Relaxed point defects in Sc2Se3 (Fddd)

Each is one defect in a periodic cell, named by the atoms that it adds and removes. Nearby atoms may have rearranged, and its site needn't be the most stable one. Unless it was free, the lattice is the bulk crystal's, which may come from another functional.

One Se vacancy (Sc24Se35), relaxed in r2SCAN:
59
Lattice="-10.878 0 0 16.3169 0 11.5449 -48.9508 11.5919 -23.0898" pbc="T T T"
Se -53.03 10.613 -20.204
Sc -50.322 10.636 -20.198
Sc -44.86 10.636 -20.209
Se -47.591 10.82 -20.204
Sc -44.839 10.603 -16.331
Se -42.169 10.597 -16.345
Se -47.57 10.576 -16.24
Sc -42.15 8.636 -14.484
Sc -36.715 8.636 -14.379
Se -39.433 8.655 -14.431
Se -33.994 8.709 -14.431
Se -31.255 6.735 -12.56
Se -42.173 10.576 -12.622
Se -36.743 6.755 -12.498
Sc -28.555 6.771 -12.516
Se -36.696 10.597 -12.517
Sc -34.027 10.603 -12.532
Sc -36.717 8.695 -10.571
Se -34.016 8.741 -10.545
Se -28.533 8.685 -10.544
Se -31.274 6.74 -8.659
Se -25.835 6.793 -8.659
Sc -23.114 6.79 -8.674
Sc -28.556 6.79 -8.644
Se -17.676 4.775 -6.818
Se -23.089 4.856 -6.773
Se -28.533 8.741 -6.772
Se -23.137 8.685 -6.773
Sc -20.377 4.9 -6.683
Sc -25.832 8.695 -6.746
Se -14.971 2.843 -4.793
Se -20.361 2.939 -4.787
Sc -17.669 2.912 -4.795
Se -20.415 6.735 -4.758
Se -25.805 6.755 -4.82
Sc -23.116 6.771 -4.801
Sc -20.405 4.821 -2.855
Se -17.677 4.801 -2.886
Sc -14.949 4.821 -2.917
Se -12.238 4.868 -2.886
Se -9.505 2.843 -0.98
Se -14.992 2.939 -0.986
Sc -6.806 2.912 -0.977
Sc -9.506 0.763 0.699
Sc -14.977 4.9 0.911
Se -1.256 0.979 0.991
Se -6.8 4.775 1.045
Se -12.265 4.856 1
Se -6.911 1.093 1.073
Sc -1.571 2.945 2.813
Se -4.079 2.942 2.886
Sc -6.588 2.945 2.959
Se -1.248 1.093 4.7
Se 3.976 0.979 4.782
Sc 1.348 0.763 5.074
Sc 6.799 0.972 8.583
Se 4.079 0.916 8.659
Sc 1.359 0.972 8.735
Se 9.518 1.005 8.659
